Relaxed surfaces of VSi2Ru3 (Cmcm)

Miller indices refer to the conventional cell with roughly a = 4.1 Å, b = 12.4 Å, c = 5.9 Å. A slab's termination, or an adsorbate's site, needn't be the most stable one. Unless it was free, the lattice is the bulk crystal's, which may come from another functional.

A (010) slab (12 Ru, 8 Si and 4 V atoms, net moment 0.7 μB), relaxed in r2SCAN with the first 8 atoms held:
24
Lattice="4.1447 0 0 0 5.8603 0 0 0 25.0768" pbc="T T F"
Si 2.072 1.465 11.446
Ru 0 0 11.493
Ru 0 2.93 11.493
Si 2.072 4.395 11.541
Ru 2.072 0.028 13.536
Ru 2.072 2.902 13.536
Si 0 1.465 13.641
V 0 4.395 13.578
Si 2.072 1.465 7.261
V 2.072 4.395 7.267
Ru 0 0.027 7.429
Ru 0 2.903 7.429
V 0 1.465 9.325
Si 0 4.395 9.335
Ru 2.072 2.963 9.475
Ru 2.072 5.827 9.475
Ru 0 2.942 15.636
Si 2.072 4.395 15.617
Ru 0 5.849 15.636
V 2.072 1.465 15.788
Ru 2.072 2.986 17.628
Ru 2.072 5.805 17.628
Si 0 1.465 17.752
Si 0 4.395 17.903

A (100) slab (36 Ru, 24 Si and 12 V atoms), relaxed in r2SCAN:
72
Lattice="5.8603 0 0 0 12.5113 0 0 0 24.9217" pbc="T T F"
Si 1.465 2.101 7.192
V 4.395 2.062 7.213
V 1.465 10.449 7.212
Si 4.395 10.41 7.193
Si 1.465 6.249 7.279
Si 4.395 6.262 7.279
Ru 0 0 7.439
Ru 2.93 0 7.439
Ru 0.001 4.228 7.384
Ru 2.929 4.228 7.384
Ru 2.932 8.283 7.384
Ru 5.859 8.283 7.384
V 1.465 4.168 9.247
V 4.395 8.344 9.247
Si 4.395 0.032 9.333
Si 4.395 4.147 9.318
Si 1.465 8.365 9.318
Si 1.465 12.479 9.333
Ru 0.017 2.078 9.402
Ru 2.913 2.078 9.402
Ru 2.947 10.434 9.403
Ru 5.843 10.434 9.403
Ru 0 6.256 9.453
Ru 2.93 6.256 9.453
Ru 0 0 11.431
Ru 2.93 0 11.431
V 4.395 2.082 11.4
Si 1.465 2.156 11.431
Ru 2.957 4.191 11.449
Ru 5.833 4.191 11.449
Si 1.465 6.205 11.434
Si 4.395 6.307 11.434
Ru 0.027 8.32 11.449
Ru 2.903 8.32 11.449
V 1.465 10.429 11.4
Si 4.395 10.356 11.431
Si 4.395 0.051 13.487
Ru 0.027 2.064 13.472
Ru 2.903 2.064 13.472
Si 4.395 4.1 13.49
V 1.465 4.173 13.522
Ru 0 6.256 13.491
Ru 2.93 6.256 13.491
V 4.395 8.338 13.522
Si 1.465 8.411 13.49
Ru 2.957 10.447 13.473
Ru 5.833 10.447 13.473
Si 1.465 12.46 13.488
Ru 0 0 15.469
Ru 2.93 0 15.469
Ru 2.947 4.178 15.519
Ru 5.843 4.178 15.519
Ru 0.017 8.333 15.519
Ru 2.913 8.333 15.519
Si 1.465 2.109 15.604
Si 1.465 6.223 15.589
Si 4.395 6.288 15.589
Si 4.395 10.402 15.604
V 4.395 2.087 15.674
V 1.465 10.423 15.675
Ru 2.932 2.028 17.538
Ru 5.859 2.028 17.538
Ru 0 6.256 17.482
Ru 2.93 6.256 17.482
Ru 0.001 10.483 17.538
Ru 2.929 10.483 17.538
Si 4.395 0.007 17.642
Si 1.465 12.505 17.643
V 1.465 4.193 17.709
Si 4.395 4.154 17.729
V 4.395 8.318 17.709
Si 1.465 8.357 17.729

A (021) slab (36 Ru, 24 Si and 12 V atoms, net moment 0.3 μB), relaxed in r2SCAN:
72
Lattice="4.1447 0 0 0 17.1437 0 0 0 27.3904" pbc="T T F"
Ru 0 2.369 7.578
Si 0 17.047 7.8
Si 2.072 8.517 7.884
Ru 2.072 6.083 8.163
Ru 0 14.618 8.167
Si 2.072 3.496 8.382
Si 0 12.08 8.496
Ru 2.072 0.864 8.786
Ru 0 9.581 8.833
V 0 7.079 8.868
V 2.072 15.622 8.892
Ru 0 4.566 9.532
Ru 2.072 13.043 9.515
V 2.072 10.661 9.561
V 0 2.055 9.667
Ru 2.072 8.055 10.281
Ru 0 16.626 10.293
Si 2.072 5.578 10.462
Si 0 14.153 10.472
Ru 2.072 3.039 10.88
Ru 0 11.613 10.919
Si 2.072 0.535 11.155
Si 0 9.105 11.171
Ru 0 6.572 11.579
Ru 2.072 15.128 11.573
Si 0 4 11.906
Si 2.072 12.573 11.916
Ru 0 1.485 12.334
Ru 2.072 10.07 12.271
Si 2.072 7.523 12.658
Si 0 16.096 12.668
Ru 2.072 5.028 12.963
Ru 0 13.612 12.976
V 2.072 2.504 13.347
V 0 11.075 13.351
Ru 0 8.582 13.687
Ru 2.072 17.134 13.703
V 0 6.068 14.044
V 2.072 14.64 14.039
Ru 0 3.544 14.428
Ru 2.072 12.103 14.414
Si 0 1.049 14.733
Si 2.072 9.619 14.722
Ru 2.072 7.087 15.056
Ru 0 15.645 15.12
Si 2.072 4.572 15.484
Si 0 13.142 15.475
Ru 2.072 2 15.811
Ru 0 10.588 15.818
Si 0 8.037 16.235
Si 2.072 16.61 16.219
Ru 0 5.533 16.51
Ru 2.072 14.103 16.471
Si 0 2.994 16.928
Si 2.072 11.563 16.918
Ru 0 0.517 17.109
Ru 2.072 9.09 17.097
V 2.072 6.517 17.724
V 0 15.055 17.829
Ru 2.072 4.006 17.858
Ru 0 12.672 17.876
V 2.072 1.493 18.522
V 0 10.094 18.499
Ru 0 7.708 18.604
Ru 2.072 16.135 18.557
Si 2.072 13.635 18.894
Si 0 5.076 19.008
Ru 0 2.488 19.227
Ru 2.072 11.097 19.223
Si 0 0.055 19.506
Si 2.072 8.668 19.591
Ru 2.072 6.203 19.812

A (132) slab (60 Ru, 40 Si and 20 V atoms), relaxed in r2SCAN:
120
Lattice="10.1517 0 0 0.0013 14.4241 0 0 0 22.944" pbc="T T F"
Si 7.579 1.629 7.245
Si 4.145 4.059 7.241
Si 2.503 8.841 7.245
Si 9.222 11.271 7.241
V 2.569 1.825 7.291
Si 9.335 4.284 7.283
V 0.871 6.563 7.29
Si 5.995 6.701 7.28
V 7.646 9.037 7.291
Si 4.26 11.496 7.283
V 5.947 13.775 7.29
Si 0.92 13.913 7.28
Ru 10.051 1.849 7.392
Ru 6.744 4.138 7.425
Ru 3.483 6.493 7.409
Ru 8.459 6.598 7.419
Ru 4.976 9.061 7.392
Ru 1.669 11.35 7.425
Ru 8.56 13.705 7.409
Ru 3.384 13.81 7.419
Ru 5.118 1.815 7.518
Ru 1.686 4.189 7.494
Ru 0.043 9.027 7.518
Ru 6.762 11.401 7.494
V 9.329 0.582 9.28
V 7.604 5.369 9.274
V 4.254 7.794 9.28
V 2.529 12.581 9.274
Si 4.237 0.54 9.37
Ru 1.703 0.613 9.443
Ru 6.784 0.562 9.431
Si 0.806 2.95 9.371
Si 5.925 3.026 9.433
Ru 0 5.374 9.443
Si 2.555 5.416 9.413
Ru 5.091 5.372 9.421
Ru 1.709 7.774 9.431
Ru 6.779 7.825 9.443
Si 9.313 7.752 9.37
Si 0.85 10.238 9.433
Si 5.882 10.162 9.371
Ru 0.015 12.584 9.421
Ru 5.076 12.586 9.443
Si 7.631 12.628 9.413
Ru 3.358 2.956 9.461
Ru 8.443 2.984 9.46
Ru 3.367 10.196 9.46
Ru 8.434 10.168 9.461
Si 7.64 1.752 11.443
Si 5.948 6.551 11.444
Si 2.565 8.964 11.443
Si 0.873 13.763 11.444
Ru 0.001 1.786 11.472
Si 2.513 1.82 11.501
Ru 5.076 1.786 11.472
Ru 6.777 4.145 11.489
Ru 1.668 4.187 11.453
V 4.231 4.193 11.457
Si 9.282 4.233 11.5
V 0.847 6.591 11.487
Ru 3.409 6.597 11.491
Ru 8.452 6.639 11.455
Ru 0.001 8.998 11.472
Ru 5.077 8.998 11.472
Si 7.589 9.032 11.501
Ru 1.702 11.357 11.489
Si 4.207 11.445 11.5
Ru 6.745 11.399 11.453
V 9.307 11.405 11.457
V 5.924 13.803 11.487
Ru 8.486 13.809 11.491
Ru 3.377 13.851 11.455
Si 4.228 0.546 13.511
Ru 1.71 0.587 13.484
Ru 6.795 0.616 13.483
Ru 3.369 3.01 13.513
Ru 8.45 2.959 13.501
Si 2.523 5.368 13.531
Ru 5.078 5.41 13.501
Ru 10.139 5.412 13.523
Ru 1.72 7.828 13.483
Ru 6.787 7.8 13.484
Si 9.304 7.758 13.511
Ru 3.375 10.171 13.501
Ru 8.445 10.222 13.513
Ru 0.003 12.622 13.501
Ru 5.064 12.624 13.523
Si 7.599 12.58 13.531
Si 9.347 0.622 13.573
Si 5.916 3.032 13.574
Si 4.272 7.834 13.573
Si 0.841 10.244 13.574
V 0.824 2.99 13.664
V 7.625 5.415 13.67
V 5.9 10.202 13.664
V 2.55 12.627 13.67
Ru 5.035 1.757 15.426
Ru 3.392 6.595 15.45
Ru 10.112 8.969 15.426
Ru 8.468 13.807 15.45
Ru 6.771 4.186 15.525
Ru 1.595 4.291 15.535
Ru 8.485 6.646 15.519
Ru 1.696 11.398 15.525
Ru 6.671 11.503 15.535
Ru 3.41 13.858 15.519
Ru 0.102 1.723 15.552
Ru 5.178 8.935 15.552
V 7.584 1.747 15.653
Si 2.574 1.943 15.7
Si 9.234 4.083 15.664
V 4.207 4.221 15.654
Si 5.894 6.5 15.661
Si 0.932 6.725 15.703
V 2.508 8.959 15.653
Si 7.651 9.155 15.7
Si 4.159 11.295 15.664
V 9.284 11.433 15.654
Si 0.819 13.712 15.661
Si 6.009 13.937 15.703
